Relaxed surfaces of Ba3Mo2O7 (I4/mmm)

Miller indices refer to the conventional cell with roughly a = 4.0 Å, c = 21.7 Å. A slab's termination, or an adsorbate's site, needn't be the most stable one. Unless it was free, the lattice is the bulk crystal's, which may come from another functional.

A (001) slab (6 Ba, 4 Mo and 14 O atoms), relaxed in r2SCAN with the first 4 atoms held:
24
Lattice="5.8056 0 0 0 5.8056 0 0 0 23.7675" pbc="T T F"
O 0 0 11.884
Ba 2.903 0 11.884
Ba 0 2.903 11.884
O 2.903 2.903 11.884
O 0 0 7.917
O 2.903 2.903 7.917
Ba 2.903 0 8.037
Ba 0 2.903 8.037
Mo 0 0 9.886
O 1.451 1.451 9.876
O 4.354 1.451 9.876
Mo 2.903 2.903 9.886
O 1.451 4.354 9.876
O 4.354 4.354 9.876
Mo 0 0 13.882
O 1.451 1.451 13.892
O 4.354 1.451 13.892
Mo 2.903 2.903 13.882
O 1.451 4.354 13.892
O 4.354 4.354 13.892
Ba 2.903 0 15.731
Ba 0 2.903 15.731
O 0 0 15.851
O 2.903 2.903 15.851

A (001) slab (30 Ba, 20 Mo and 70 O atoms, net moment 0.1 μB), relaxed in r2SCAN with the first 24 atoms held:
120
Lattice="8.2104 0 0 0 21.1102 0 0 0 24.0104" pbc="T T F"
Ba 0 0 12.005
Ba 4.105 0 12.005
O 2.053 1.991 12.005
O 6.158 1.991 12.005
Ba 0 3.859 12.005
Ba 4.105 3.859 12.005
O 0 6.571 12.005
O 4.105 6.571 12.005
Mo 0 8.571 12.005
O 2.053 8.564 12.005
Mo 4.105 8.571 12.005
O 6.158 8.564 12.005
O 0 10.555 12.005
O 4.105 10.555 12.005
Mo 0 12.54 12.005
O 2.053 12.546 12.005
Mo 4.105 12.54 12.005
O 6.158 12.546 12.005
O 0 14.539 12.005
O 4.105 14.539 12.005
Ba 0 17.251 12.005
Ba 4.105 17.251 12.005
O 2.053 19.119 12.005
O 6.158 19.119 12.005
O 2.054 2.058 7.853
O 6.157 2.055 7.853
O 0 10.555 7.897
O 4.105 10.555 7.894
O 2.054 19.052 7.853
O 6.157 19.056 7.853
Ba 0.002 0 7.997
Ba 4.102 0 7.997
Ba 0.001 3.894 7.996
Ba 4.105 3.893 7.996
Mo 0 8.57 8.03
O 2.054 8.569 7.974
Mo 4.105 8.569 8.028
O 6.156 8.569 7.974
Mo 0 12.541 8.03
O 2.054 12.541 7.974
Mo 4.105 12.541 8.028
O 6.156 12.541 7.974
Ba 0.001 17.216 7.996
Ba 4.105 17.217 7.996
O -0.001 6.625 8.054
O 4.106 6.628 8.05
O -0.001 14.486 8.054
O 4.106 14.483 8.05
O 2.052 0 9.903
O 6.159 0 9.903
Mo 2.053 2.003 9.908
O 4.107 1.998 9.903
Mo 6.158 1.999 9.908
O 8.209 2 9.902
O 2.053 4.027 9.895
O 6.158 4.02 9.894
Ba 2.052 6.701 9.926
Ba 6.157 6.7 9.926
Ba 2.053 10.555 9.903
Ba 6.157 10.555 9.902
Ba 2.052 14.41 9.926
Ba 6.157 14.41 9.926
O 2.053 17.083 9.895
O 6.158 17.091 9.894
Mo 2.053 19.107 9.908
O 4.107 19.112 9.903
Mo 6.158 19.111 9.908
O 8.209 19.111 9.902
O 0 8.625 9.973
O 4.106 8.626 9.971
O 0 12.485 9.973
O 4.106 12.484 9.971
O 0 8.625 14.038
O 4.105 8.626 14.039
O 0 12.485 14.038
O 4.105 12.484 14.039
O 2.051 0 14.108
O 6.158 0 14.108
O 0.002 2 14.109
Mo 2.052 1.999 14.102
O 4.103 1.998 14.108
Mo 6.157 2.003 14.102
O 2.053 4.02 14.116
O 6.157 4.027 14.116
Ba 2.053 6.7 14.084
Ba 6.158 6.701 14.084
Ba 2.053 10.555 14.108
Ba 6.158 10.555 14.108
Ba 2.053 14.41 14.084
Ba 6.158 14.41 14.084
O 2.053 17.091 14.116
O 6.157 17.083 14.116
O 0.002 19.111 14.109
Mo 2.052 19.111 14.102
O 4.103 19.112 14.108
Mo 6.157 19.107 14.102
Ba 4.108 0 16.014
Ba 8.208 0 16.013
Ba 4.105 3.893 16.014
Ba 8.209 3.894 16.015
O 0.001 6.625 15.956
O 4.105 6.628 15.96
Mo 0 8.57 15.98
O 2.055 8.569 16.036
Mo 4.106 8.569 15.982
O 6.156 8.569 16.037
Mo 0 12.541 15.98
O 2.055 12.541 16.036
Mo 4.106 12.541 15.982
O 6.156 12.541 16.037
O 0.001 14.486 15.956
O 4.105 14.483 15.96
Ba 4.105 17.217 16.014
Ba 8.209 17.216 16.015
O 0 10.555 16.113
O 4.106 10.555 16.117
O 2.054 2.055 16.157
O 6.156 2.058 16.158
O 2.054 19.056 16.157
O 6.156 19.052 16.158

A (114) slab (18 Ba, 12 Mo and 42 O atoms), relaxed in r2SCAN with the first 33 atoms held:
72
Lattice="5.8057 0 0 -2.9028 12.0464 0 0 0 31.0607" pbc="T T F"
Mo 2.903 6.111 12.343
Ba 0 0.583 12.615
O 2.903 0.693 12.675
O -1.451 10.294 12.987
O 1.451 10.294 12.987
Ba 0 7.849 13.299
O 2.903 7.849 13.299
O 1.451 5.405 13.611
O 4.354 5.405 13.611
O 0 2.96 13.923
Ba 2.903 3.069 13.983
Mo 2.903 9.588 14.255
Mo 0 4.712 14.886
Ba 0 11.231 15.159
O 2.903 11.34 15.219
O -1.451 8.895 15.53
O 1.451 8.895 15.53
O 0 6.45 15.842
Ba 2.903 6.45 15.842
O 1.451 4.006 16.155
O 4.354 4.006 16.155
O 2.903 1.561 16.466
Ba 0 1.67 16.526
Mo 0 8.189 16.799
Mo 2.903 3.313 17.43
Ba 2.903 9.832 17.702
O 0 9.941 17.762
O -1.451 7.496 18.074
O 1.451 7.496 18.074
Ba 0 5.052 18.386
O 2.903 5.052 18.386
O 1.451 2.607 18.698
O 4.354 2.607 18.698
O 2.438 11.581 7.78
Ba 0.1 10.599 8.203
O 1.808 0.988 8.283
O -1.377 8.149 8.648
O 1.377 8.121 8.658
Ba 2.873 5.986 8.862
O 0.002 5.75 9.025
Mo 0.241 0.421 9.153
Mo -0.023 7.494 9.685
O -0.04 2.053 10.084
Ba 3.055 1.946 10.222
O 1.45 11.666 10.35
O -1.56 11.52 10.398
O 0.008 9.157 10.738
Ba 2.872 9.224 10.754
O -1.463 6.804 11.047
O 1.451 6.794 11.064
O 2.905 4.371 11.32
Ba 0.018 4.473 11.391
Mo 0.022 10.941 11.718
Ba 2.894 0.317 18.785
O 0.001 0.034 19.063
Mo 2.909 6.845 19.367
Mo 0.011 1.881 19.995
Ba -0.064 8.51 20.194
O 2.896 8.664 20.437
O 1.296 6.305 20.619
O 4.302 6.14 20.736
Ba 2.967 3.624 20.887
O -0.027 3.746 21.017
O 1.481 1.142 21.271
O 4.336 1.163 21.324
Ba 2.886 10.911 21.477
Mo 0.225 5.401 21.903
Mo 2.901 0.177 22.022
O -0.23 10.512 22.525
O 1.793 4.884 22.805
Ba 3.001 7.058 22.805
O -0.34 6.57 23.164

A (316) slab (30 Ba, 20 Mo and 70 O atoms), relaxed in r2SCAN with the first 46 atoms held:
120
Lattice="12.3912 0 0 -5.4402 11.7869 0 0 0 27.8232" pbc="T T F"
O 0.157 5.792 11.924
O 2.875 4.901 12.004
O 0.155 10.795 12.004
Ba -2.457 11.734 11.967
O 5.591 4.01 12.085
Ba 2.871 9.904 12.085
O 11.024 2.229 12.246
O 8.307 3.119 12.165
Ba 8.198 8.073 12.203
O 5.587 9.013 12.165
Mo 1.86 6.578 12.616
Mo 7.281 4.79 12.772
O -1.883 9.14 13.142
O 3.555 2.356 13.222
Ba 0.944 3.295 13.185
O 0.835 8.249 13.222
Ba 6.271 1.464 13.303
O 3.551 7.358 13.303
O 8.987 0.573 13.383
O 6.267 6.467 13.383
Ba 6.158 11.421 13.421
O 8.984 5.576 13.464
Mo -0.18 9.926 13.834
Mo 5.241 8.138 13.99
O 1.518 0.7 14.359
O 1.515 5.703 14.44
Ba -1.096 6.643 14.403
O -1.205 11.597 14.44
Ba 4.231 4.812 14.521
O 1.511 10.706 14.521
Ba 9.558 2.982 14.639
O 6.947 3.921 14.601
O 4.227 9.815 14.601
O 6.944 8.924 14.682
Mo 3.221 1.486 15.052
Mo 3.201 11.486 15.208
O -0.523 4.048 15.577
Ba -3.137 9.991 15.621
O 4.911 2.267 15.738
O 2.195 3.158 15.658
Ba 2.191 8.16 15.738
O -0.525 9.051 15.658
O 7.627 1.376 15.819
O 4.907 7.269 15.819
O 10.344 0.485 15.9
Ba 7.518 6.329 15.856
O 8.003 7.094 7.489
O -0.223 3.26 8.063
Mo 10.406 3.502 8.328
O 3.384 6.885 8.33
O 6.206 0.829 8.406
Ba 3.839 1.644 8.426
Ba -3.703 9.727 8.544
Ba 3.516 11.515 8.535
O 9.162 4.848 8.609
O 0.76 7.405 8.624
O 6.383 10.831 8.664
Mo 8.15 6.614 9.147
Mo 2.376 8.157 9.066
Ba 1.615 4.964 9.379
O 1.516 9.931 9.421
O -1.445 10.972 9.53
O 9.751 2.24 9.592
O 4.234 3.97 9.569
Ba 6.982 3.078 9.711
O 4.181 9.143 9.666
O 7.007 8.111 9.785
O -2.728 7.376 9.947
Ba -0.055 1.227 9.977
Mo 0.425 11.624 10.059
Mo 5.91 9.845 10.295
O 2.212 2.425 10.686
O 7.524 5.589 10.733
Ba 4.898 6.548 10.735
Ba -0.498 8.456 10.694
O 7.589 0.582 10.787
O 4.92 1.557 10.782
O 2.277 7.512 10.841
O 4.897 11.523 10.923
O -4.697 10.604 11.087
Ba -2.127 4.755 11.26
Mo 3.91 3.244 11.381
Mo 9.323 1.409 11.558
Mo 1.179 4.868 16.266
Mo 6.592 3.033 16.442
Ba 0.238 1.522 16.564
O -2.633 7.46 16.736
O 0.164 6.541 16.9
O 5.582 4.72 17.042
O 2.913 5.695 17.037
O 2.785 10.552 16.982
O 2.978 0.688 17.09
O 8.29 3.852 17.137
Ba 5.56 9.608 17.129
Ba 0.164 11.516 17.088
Mo -0.848 8.219 17.528
Ba -1.834 5.049 17.846
Mo 4.636 6.439 17.764
O -4.601 10.688 17.876
O -1.945 9.953 18.038
Ba 3.52 3.199 18.112
O 0.751 4.037 18.231
O 0.881 8.921 18.157
O 6.268 2.307 18.254
O 6.507 7.092 18.293
Ba 8.887 1.313 18.444
O 3.545 8.133 18.402
Mo -3.089 11.45 18.676
Mo 2.685 9.906 18.758
O 1.34 1.429 19.214
O -1.321 7.233 19.16
O 4.301 10.659 19.199
Ba 1.546 6.549 19.289
Ba -3.626 8.337 19.279
Ba 6.663 4.633 19.398
O 4.296 5.448 19.417
Mo 0.096 2.775 19.495
O 1.678 11.178 19.492
O 10.725 3.017 19.761
O -2.941 10.97 20.334
